Relaxed crystal structures

TaCo2B4 (P-4m2), relaxed in r2SCAN:
{"group": "P-4m2", "cell": {"a": 3.077, "c": 6.178}, "sites": [["Ta", "1a", 0, 0, 0], ["Co", "2g", 0, 0.5, 0.3714], ["B", "2g", 0, 0.5, 0.6932], ["B", "2f", 0.5, 0.5, 0.1501]]}

VCoB2 (Amm2), relaxed in r2SCAN:
{"group": "Amm2", "cell": {"a": 2.904, "b": 3.071, "c": 7.624}, "sites": [["V", "2a", 0, 0, 0.148], ["B", "2a", 0, 0, 0.4371], ["Co", "2b", 0.5, 0, 0.8636], ["B", "2b", 0.5, 0, 0.5691]]}

VCoB2 (Amm2), no spin, relaxed in r2SCAN:
{"group": "Amm2", "cell": {"a": 2.935, "b": 3.015, "c": 7.589}, "sites": [["V", "2a", 0, 0, 0.148], ["B", "2a", 0, 0, 0.4352], ["Co", "2b", 0.5, 0, 0.8629], ["B", "2b", 0.5, 0, 0.5672]]}

VCo3B6 (Amm2), relaxed in r2SCAN:
{"group": "Amm2", "cell": {"a": 2.952, "b": 2.964, "c": 17.346}, "sites": [["V", "2a", 0, 0, 0.074], ["Co", "2b", 0.5, 0, 0.2034], ["Co", "2b", 0.5, 0, 0.9311], ["Co", "2a", 0, 0, 0.7953], ["B", "2b", 0.5, 0, 0.6239], ["B", "2b", 0.5, 0, 0.524], ["B", "2a", 0, 0, 0.679], ["B", "2a", 0, 0, 0.4737], ["B", "2a", 0, 0, 0.3765], ["B", "2b", 0.5, 0, 0.3202]]}

TaCo2B4 (P42/mmc), relaxed in r2SCAN:
{"group": "P4_2/mmc", "cell": {"a": 3.07, "c": 12.39}, "sites": [["Ta", "2a", 0, 0, 0], ["Co", "4i", 0, 0.5, 0.1866], ["B", "4i", 0, 0.5, 0.3479], ["B", "4h", 0.5, 0.5, 0.0756]]}

TaCo2B4 (P42/nmc), relaxed in r2SCAN:
{"group": "P4_2/nmc", "origin": 1, "cell": {"a": 3.08, "c": 12.338}, "sites": [["Ta", "2a", 0, 0, 0], ["Co", "4d", 0, 0.5, 0.1856], ["B", "4d", 0, 0.5, 0.3467], ["B", "4c", 0, 0, 0.4248]]}

VCo2B4 (P42/mmc), relaxed in r2SCAN:
{"group": "P4_2/mmc", "cell": {"a": 2.964, "c": 12.227}, "sites": [["V", "2a", 0, 0, 0], ["Co", "4i", 0, 0.5, 0.1851], ["B", "4i", 0, 0.5, 0.3509], ["B", "4h", 0.5, 0.5, 0.0712]]}
